Relaxed structures from a DFT study of the C54 TiSi2(001) / 11.9 F atoms per nm² / C54 TiSi2(001) junction

They can include metastable forms and reference structures, such as a clean host or a free molecule. Learned potentials proposed many of the starting structures, and made any amorphous part.

One of the parted halves (F3Si32Ti16), relaxed in r2SCAN with the first 18 atoms held:
51
Lattice="8.2279 0 0 -4.114 7.1682 0 0 0 37" pbc="T T F"
Ti 2.057 1.195 6.5
Si 4.834 1.195 6.5
Si 7.508 1.195 6.5
Ti -2.057 3.584 6.5
Si 0.72 3.584 6.5
Si 3.394 3.584 6.5
Si -3.394 5.973 6.5
Si -0.72 5.973 6.5
Ti 2.057 5.973 6.5
Ti 0 0 8.63
Si 2.777 0 8.63
Si 5.451 0 8.63
Si -1.337 2.389 8.63
Si 1.337 2.389 8.63
Ti 4.114 2.389 8.63
Ti 0 4.779 8.63
Si 2.777 4.779 8.63
Si 5.451 4.779 8.63
Si 0.735 1.198 10.761
Si 3.392 1.187 10.771
Ti 6.174 1.2 10.781
Si -0.74 3.591 10.772
Ti 2.061 3.582 10.767
Si 4.847 3.576 10.78
Ti -2.062 5.971 10.785
Si 0.731 5.977 10.77
Si 3.372 5.984 10.774
Si 1.357 0.024 12.91
Si 6.88 0.032 12.928
Ti 0.01 2.398 12.889
Si 2.761 2.366 12.891
Si 5.462 2.398 12.945
Si 1.334 4.768 12.887
Ti 4.089 4.759 12.891
Ti -0.006 7.154 12.927
Si -1.357 4.761 12.953
Si -3.369 5.954 14.92
Si 4.784 1.228 15.002
Si -0.654 1.315 15.036
Si 3.327 3.476 14.976
Si 0.767 3.669 15.018
Si -0.638 5.868 15.044
Ti 2.082 5.982 15.038
Ti 2.038 1.179 15.148
Ti -2.067 3.602 15.248
Si 3.85 6.866 16.802
Si 6.101 1.191 16.932
F 2.469 0.911 17.087
F -2.288 4.217 17.211
Ti -1.873 6.122 17.196
F -0.713 5.99 18.548

One of the parted halves (F4Si32Ti16), relaxed in r2SCAN with the first 18 atoms held:
52
Lattice="8.2279 0 0 -4.114 7.1682 0 0 0 37" pbc="T T F"
Si 0.335 0.958 27.593
Ti 3.112 0.958 27.593
Si 5.889 0.958 27.593
Ti -1.002 3.348 27.593
Si 1.775 3.348 27.593
Si 4.449 3.348 27.593
Si -2.339 5.737 27.593
Si 0.335 5.737 27.593
Ti 3.112 5.737 27.593
Si -0.282 2.153 29.724
Si 2.392 2.153 29.724
Ti 5.169 2.153 29.724
Si -1.722 4.542 29.724
Ti 1.055 4.542 29.724
Si 3.832 4.542 29.724
Ti -3.059 6.932 29.724
Si -0.282 6.932 29.724
Si 2.392 6.932 29.724
F 1.939 2.652 17.7
F -1.084 3.367 18.05
F 4.738 2.401 19.031
Ti 3 3.213 18.999
F -2.472 6.912 19.162
Si -0.469 3.587 19.498
Si 2.974 5.673 19.453
Ti -3.009 6.894 20.886
Ti 5.131 2.21 21.039
Si -0.253 1.969 21.134
Ti 1.089 4.576 21.149
Si 2.387 2.157 21.193
Si -1.766 4.527 21.237
Si 2.236 7.012 21.157
Si 3.924 4.513 21.253
Si -0.25 7.1 21.288
Si 1.805 0.915 23.294
Ti 7.222 0.946 23.317
Si 4.454 1.006 23.343
Si 0.314 3.316 23.255
Si 5.901 3.312 23.313
Ti -0.972 5.742 23.309
Si 1.793 5.746 23.314
Si 4.426 5.78 23.307
Ti 3.091 3.35 23.355
Ti 1.058 2.15 25.436
Si -0.26 4.527 25.439
Ti 5.166 4.543 25.433
Si -1.721 6.92 25.443
Si 3.834 2.161 25.468
Si 6.504 2.154 25.457
Si 2.374 4.554 25.463
Ti 1.061 6.935 25.455
Si 3.849 6.935 25.462

One of the parted halves (F2Si31Ti16, net moment 0.8 μB), relaxed in r2SCAN with the first 18 atoms held:
49
Lattice="8.2279 0 0 -4.114 7.1682 0 0 0 37" pbc="T T F"
Ti 2.057 1.195 6.5
Si 4.834 1.195 6.5
Si 7.508 1.195 6.5
Ti -2.057 3.584 6.5
Si 0.72 3.584 6.5
Si 3.394 3.584 6.5
Si -3.394 5.973 6.5
Si -0.72 5.973 6.5
Ti 2.057 5.973 6.5
Ti 0 0 8.63
Si 2.777 0 8.63
Si 5.451 0 8.63
Si -1.337 2.389 8.63
Si 1.337 2.389 8.63
Ti 4.114 2.389 8.63
Ti 0 4.779 8.63
Si 2.777 4.779 8.63
Si 5.451 4.779 8.63
Si 0.732 1.197 10.777
Si 3.39 1.191 10.767
Ti 6.174 1.193 10.773
Si -0.732 3.584 10.793
Ti 2.062 3.582 10.766
Si 4.855 3.581 10.765
Ti -2.057 5.971 10.783
Si 0.722 5.978 10.766
Si 3.383 5.979 10.765
Si 1.341 0.002 12.919
Ti 4.12 0.008 12.912
Si 6.888 0.007 12.911
Ti 0.01 2.396 12.934
Si 2.763 2.368 12.893
Si 5.448 2.397 12.907
Si 1.356 4.801 12.879
Ti 4.096 4.762 12.887
Si -1.326 4.789 12.951
Si -3.327 5.881 14.948
Si 7.371 1.228 15.031
Si 4.826 1.299 15.02
Si 3.335 3.457 14.994
Si 0.786 3.742 14.98
Ti 1.998 1.185 15.071
Ti -2.064 3.621 15.143
Si -0.649 6.038 15.094
Ti 2.123 5.966 15.062
Si 4.05 7.071 16.757
F -2.069 3.914 17.157
Ti -1.969 5.848 17.19
F -1.038 6.644 18.49
